Relaxed structures from a DFT study of Al(N(CH3)2)Cp adsorbed on Al/Rh-terminated RhAl(110)

They can include metastable forms and reference structures, such as a clean host or a free molecule. Learned potentials proposed many of the starting structures, and made any amorphous part.

A slab (Al33C7H11NRh32), relaxed in rev-vdW-DF2 with the first 32 atoms held:
84
Lattice="10.3569 0 0 -3.4523 9.7646 0 0 0 25" pbc="T T F"
Rh 0.863 1.221 6
Al 3.452 1.221 6
Rh 6.042 1.221 6
Al 8.631 1.221 6
Al 0 3.662 6
Rh 2.589 3.662 6
Al 5.178 3.662 6
Rh 7.768 3.662 6
Rh -0.863 6.103 6
Al 1.726 6.103 6
Rh 4.315 6.103 6
Al 6.905 6.103 6
Al -1.726 8.544 6
Rh 0.863 8.544 6
Al 3.452 8.544 6
Rh 6.042 8.544 6
Al 0 0 8.114
Rh 2.589 0 8.114
Al 5.178 0 8.114
Rh 7.768 0 8.114
Rh -0.863 2.441 8.114
Al 1.726 2.441 8.114
Rh 4.315 2.441 8.114
Al 6.905 2.441 8.114
Al -1.726 4.882 8.114
Rh 0.863 4.882 8.114
Al 3.452 4.882 8.114
Rh 6.042 4.882 8.114
Rh -2.589 7.324 8.114
Al 0 7.324 8.114
Rh 2.589 7.324 8.114
Al 5.179 7.324 8.114
Rh 0.858 1.226 10.184
Al 3.45 1.224 10.241
Rh 6.044 1.22 10.188
Rh 2.582 3.666 10.183
Al 5.178 3.667 10.227
Rh 7.779 3.654 10.179
Rh -0.852 6.095 10.178
Al 1.725 6.099 10.247
Rh 4.312 6.117 10.201
Al 6.903 6.104 10.246
Al -1.728 8.545 10.229
Rh 0.865 8.543 10.187
Rh 6.03 8.54 10.204
Al 8.631 1.218 10.254
Al -0.001 3.66 10.251
Al 3.46 8.545 10.268
Rh 2.57 0 12.235
Rh 4.314 2.467 12.23
Rh 6.054 4.861 12.228
Rh -2.556 7.32 12.229
Rh 9.49 2.434 12.265
Rh 0.864 4.885 12.261
Rh 2.601 7.362 12.303
Rh 4.282 9.739 12.313
Al 5.142 0.028 12.419
Al 1.726 2.445 12.414
Al 6.911 2.425 12.437
Al 3.457 4.924 12.416
Al 8.629 4.88 12.424
Al 0.025 7.326 12.433
Al 6.874 9.751 12.412
Al 5.279 7.267 12.766
Al 3.441 8.425 14.408
N 5.071 7.415 14.812
H 3.295 0.317 15.056
H 4.014 5.589 15.101
H 6.23 9.177 15.085
H 5.781 5.463 15.309
H 5.555 1.718 15.415
H 7.124 7.655 15.353
C 4.903 6.112 15.485
C 6.149 8.157 15.492
C 0.774 9.694 15.469
C 5.409 0.666 15.658
H 0.295 7.539 15.812
C 1.006 8.362 15.872
C 2.953 9.562 16.19
C 2.337 8.255 16.334
H 7.357 0.107 16.624
H 4.781 6.25 16.574
H 5.944 8.231 16.576
H 2.772 7.398 16.845

A slab (Al33C7H11NRh32), relaxed in rev-vdW-DF2 with the first 32 atoms held:
84
Lattice="10.3569 0 0 -3.4523 9.7646 0 0 0 25" pbc="T T F"
Rh 0.863 1.221 6
Al 3.452 1.221 6
Rh 6.042 1.221 6
Al 8.631 1.221 6
Al 0 3.662 6
Rh 2.589 3.662 6
Al 5.178 3.662 6
Rh 7.768 3.662 6
Rh -0.863 6.103 6
Al 1.726 6.103 6
Rh 4.315 6.103 6
Al 6.905 6.103 6
Al -1.726 8.544 6
Rh 0.863 8.544 6
Al 3.452 8.544 6
Rh 6.042 8.544 6
Al 0 0 8.114
Rh 2.589 0 8.114
Al 5.178 0 8.114
Rh 7.768 0 8.114
Rh -0.863 2.441 8.114
Al 1.726 2.441 8.114
Rh 4.315 2.441 8.114
Al 6.905 2.441 8.114
Al -1.726 4.882 8.114
Rh 0.863 4.882 8.114
Al 3.452 4.882 8.114
Rh 6.042 4.882 8.114
Rh -2.589 7.324 8.114
Al 0 7.324 8.114
Rh 2.589 7.324 8.114
Al 5.179 7.324 8.114
Rh 0.852 1.228 10.178
Al 3.454 1.219 10.229
Rh 6.048 1.217 10.185
Al -0.004 3.659 10.246
Rh 2.587 3.663 10.187
Al 5.183 3.66 10.241
Rh 7.774 3.656 10.184
Rh -0.848 6.104 10.201
Rh 4.314 6.104 10.188
Al 6.91 6.104 10.227
Al -1.724 8.543 10.246
Rh 0.863 8.532 10.204
Rh 6.03 8.552 10.179
Al 8.63 1.219 10.251
Al 1.725 6.111 10.268
Al 3.45 8.544 10.254
Rh 2.574 0.03 12.229
Rh 4.322 2.423 12.236
Rh 6.066 4.89 12.231
Rh 7.744 7.329 12.228
Rh -0.861 2.442 12.261
Rh 0.895 4.906 12.302
Rh 2.576 7.284 12.312
Rh 4.31 9.759 12.265
Al 6.908 2.442 12.414
Al 1.719 2.466 12.433
Al -1.689 4.901 12.416
Al 3.491 4.858 12.418
Al 5.161 7.325 12.438
Al 1.723 9.731 12.412
Al 6.903 9.762 12.424
Al -0.086 7.399 12.768
Al 1.616 6.045 14.406
N 0.125 7.25 14.814
H 4.354 3.172 15.052
H -1.25 5.649 15.102
H 1.407 8.925 15.086
H -1.951 7.276 15.313
H 4.941 5.765 15.407
H -0.325 9.267 15.358
C 3.684 3.926 15.465
C -1.049 6.661 15.487
C 0.471 8.512 15.495
C 3.995 5.284 15.651
H 1.803 2.771 15.812
C 2.349 3.711 15.871
C 2.849 5.944 16.184
C 1.816 4.935 16.332
H -0.878 6.59 16.576
H 2.833 6.942 16.621
H 0.611 8.341 16.578
H 0.863 5.067 16.843

A slab (Al33C7H11NRh32), relaxed in rev-vdW-DF2 with the first 32 atoms held:
84
Lattice="10.3569 0 0 -3.4523 9.7646 0 0 0 25" pbc="T T F"
Rh 0.863 1.221 6
Al 3.452 1.221 6
Rh 6.042 1.221 6
Al 8.631 1.221 6
Al 0 3.662 6
Rh 2.589 3.662 6
Al 5.178 3.662 6
Rh 7.768 3.662 6
Rh -0.863 6.103 6
Al 1.726 6.103 6
Rh 4.315 6.103 6
Al 6.905 6.103 6
Al -1.726 8.544 6
Rh 0.863 8.544 6
Al 3.452 8.544 6
Rh 6.042 8.544 6
Al 0 0 8.114
Rh 2.589 0 8.114
Al 5.178 0 8.114
Rh 7.768 0 8.114
Rh -0.863 2.441 8.114
Al 1.726 2.441 8.114
Rh 4.315 2.441 8.114
Al 6.905 2.441 8.114
Al -1.726 4.882 8.114
Rh 0.863 4.882 8.114
Al 3.452 4.882 8.114
Rh 6.042 4.882 8.114
Rh -2.589 7.324 8.114
Al 0 7.324 8.114
Rh 2.589 7.324 8.114
Al 5.179 7.324 8.114
Rh 0.856 1.23 10.197
Rh 6.05 1.215 10.182
Al 8.628 1.213 10.246
Al 0.001 3.646 10.248
Rh 2.574 3.667 10.186
Al 5.163 3.652 10.234
Rh 7.762 3.657 10.18
Rh -0.875 6.118 10.188
Al 1.74 6.12 10.22
Rh 4.312 6.112 10.181
Rh 0.867 8.546 10.183
Rh 6.065 8.53 10.212
Al 3.447 1.233 10.255
Al 6.901 6.104 10.255
Al -1.724 8.55 10.268
Al 3.456 8.552 10.252
Rh 0.835 4.883 12.24
Rh 5.995 4.865 12.227
Rh 2.607 0.015 12.252
Rh 7.784 0.01 12.262
Rh 4.32 2.441 12.252
Rh -0.861 2.483 12.304
Al 8.581 4.89 12.328
Rh 2.581 7.325 12.253
Rh 7.749 7.332 12.34
Al 5.192 0.022 12.434
Al 0.015 0.068 12.417
Al 3.403 4.851 12.43
Al 0.021 7.31 12.416
Al 5.142 7.319 12.396
Al 6.907 2.433 12.464
Al 1.814 2.413 12.863
Al -0.021 3.829 14.274
H 7.507 7.376 14.498
C -2.044 6.691 14.843
N 1.424 2.713 14.925
H 7.201 4.775 15.053
H 0.21 0.988 15.168
H 2.74 4.363 15.172
C 8.12 5.345 15.191
H -0.334 8.101 15.222
C -0.752 7.099 15.319
H 1.923 0.767 15.637
C 1.074 1.475 15.646
H 3.439 2.785 15.62
C 2.517 3.394 15.644
C -1.039 4.873 15.846
C -0.152 6.019 15.946
H 0.829 6.018 16.42
H -1.056 4.058 16.58
H 0.815 1.693 16.698
H 2.239 3.573 16.699

A slab (Al33C7H11NRh32), relaxed in rev-vdW-DF2 with the first 32 atoms held:
84
Lattice="10.3569 0 0 -3.4523 9.7646 0 0 0 25" pbc="T T F"
Rh 0.863 1.221 6
Al 3.452 1.221 6
Rh 6.042 1.221 6
Al 8.631 1.221 6
Al 0 3.662 6
Rh 2.589 3.662 6
Al 5.178 3.662 6
Rh 7.768 3.662 6
Rh -0.863 6.103 6
Al 1.726 6.103 6
Rh 4.315 6.103 6
Al 6.905 6.103 6
Al -1.726 8.544 6
Rh 0.863 8.544 6
Al 3.452 8.544 6
Rh 6.042 8.544 6
Al 0 0 8.114
Rh 2.589 0 8.114
Al 5.178 0 8.114
Rh 7.768 0 8.114
Rh -0.863 2.441 8.114
Al 1.726 2.441 8.114
Rh 4.315 2.441 8.114
Al 6.905 2.441 8.114
Al -1.726 4.882 8.114
Rh 0.863 4.882 8.114
Al 3.452 4.882 8.114
Rh 6.042 4.882 8.114
Rh -2.589 7.324 8.114
Al 0 7.324 8.114
Rh 2.589 7.324 8.114
Al 5.179 7.324 8.114
Rh 0.856 1.224 10.186
Al 3.449 1.222 10.234
Rh 6.05 1.213 10.18
Al 0.001 3.66 10.249
Rh 2.589 3.673 10.202
Al 5.176 3.663 10.248
Rh 7.777 3.656 10.18
Rh -0.862 6.099 10.179
Rh 4.305 6.099 10.202
Al 6.902 6.106 10.234
Al -1.732 8.548 10.243
Rh 0.867 8.544 10.179
Al 3.454 8.543 10.249
Rh 6.035 8.55 10.186
Al 8.631 1.22 10.253
Al 1.734 6.098 10.271
Rh 2.582 0.014 12.242
Rh 4.325 2.42 12.231
Rh 6.064 4.88 12.231
Rh 7.752 7.326 12.242
Rh -0.859 2.452 12.261
Rh 0.872 4.918 12.307
Rh 2.558 7.303 12.307
Rh 4.306 9.757 12.261
Al -0.001 0 12.434
Al 6.905 2.441 12.411
Al 1.727 2.473 12.419
Al -1.707 4.895 12.445
Al -0.037 7.349 12.369
Al 5.149 7.312 12.42
Al 1.721 9.742 12.445
Al 3.52 4.834 12.764
Al 1.763 6.078 14.449
N 3.317 4.974 14.83
H 2.175 3.195 15.1
H 4.623 6.636 15.103
H 3.947 2.969 15.188
H 5.418 5.037 15.191
H -0.777 6.221 15.42
H 0.8 8.431 15.428
C 3.115 3.647 15.453
C 4.503 5.6 15.455
C 0.179 6.313 15.934
C 1.022 7.496 15.939
H 3.06 3.74 16.549
H 4.396 5.621 16.551
C 0.691 5.433 16.924
C 2.018 7.293 16.931
H 0.295 4.443 17.145
H 2.824 7.989 17.157
C 1.802 6.041 17.534
H 2.427 5.593 18.305

A slab (Al33C7H11NRh32), relaxed in rev-vdW-DF2 with the first 32 atoms held:
84
Lattice="10.3569 0 0 -3.4523 9.7646 0 0 0 25" pbc="T T F"
Rh 0.863 1.221 6
Al 3.452 1.221 6
Rh 6.042 1.221 6
Al 8.631 1.221 6
Al 0 3.662 6
Rh 2.589 3.662 6
Al 5.178 3.662 6
Rh 7.768 3.662 6
Rh -0.863 6.103 6
Al 1.726 6.103 6
Rh 4.315 6.103 6
Al 6.905 6.103 6
Al -1.726 8.544 6
Rh 0.863 8.544 6
Al 3.452 8.544 6
Rh 6.042 8.544 6
Al 0 0 8.114
Rh 2.589 0 8.114
Al 5.178 0 8.114
Rh 7.768 0 8.114
Rh -0.863 2.441 8.114
Al 1.726 2.441 8.114
Rh 4.315 2.441 8.114
Al 6.905 2.441 8.114
Al -1.726 4.882 8.114
Rh 0.863 4.882 8.114
Al 3.452 4.882 8.114
Rh 6.042 4.882 8.114
Rh -2.589 7.324 8.114
Al 0 7.324 8.114
Rh 2.589 7.324 8.114
Al 5.179 7.324 8.114
Rh 0.866 1.22 10.189
Rh 6.03 1.228 10.179
Al 8.629 1.219 10.244
Al 0.005 3.66 10.246
Rh 2.6 3.653 10.179
Rh 7.74 3.679 10.206
Rh -0.871 6.112 10.179
Al 1.725 6.101 10.244
Rh 4.34 6.083 10.206
Rh 0.861 8.546 10.189
Al 3.45 8.548 10.245
Rh 6.053 8.54 10.178
Al -1.714 8.561 10.239
Al 3.45 1.217 10.26
Al 5.179 3.662 10.291
Al 6.892 6.086 10.275
Rh 7.759 0.016 12.246
Rh 9.49 2.432 12.25
Rh 0.882 4.878 12.246
Rh 2.582 7.317 12.248
Rh 4.306 2.426 12.277
Rh 7.756 7.311 12.283
Rh -0.874 9.748 12.271
Al 1.712 2.435 12.433
Al 6.903 2.43 12.392
Al -1.662 4.88 12.366
Al 3.442 4.876 12.391
Al 5.157 7.383 12.366
Al 1.727 9.748 12.43
Rh 6.052 4.897 12.455
Al -0.014 7.301 12.464
Al 6.889 9.746 12.463
Al 7.338 6.645 14.522
N 6.183 5.116 14.761
H 7.788 3.735 15.033
H 4.424 6.301 15.005
H 2.845 0.019 15.345
H 6.161 3.052 15.298
H 4.191 4.555 15.283
C 6.787 3.952 15.436
C 4.895 5.396 15.419
C -1.212 8.958 15.719
H 0.25 7.274 15.764
H 0.224 0.125 15.902
C -0.762 7.642 15.932
C -2.587 9.015 16.008
C -1.856 6.849 16.358
C 7.334 7.728 16.407
H 6.878 4.137 16.525
H 5.037 5.542 16.508
H -1.792 5.855 16.802
H 6.388 7.496 16.897
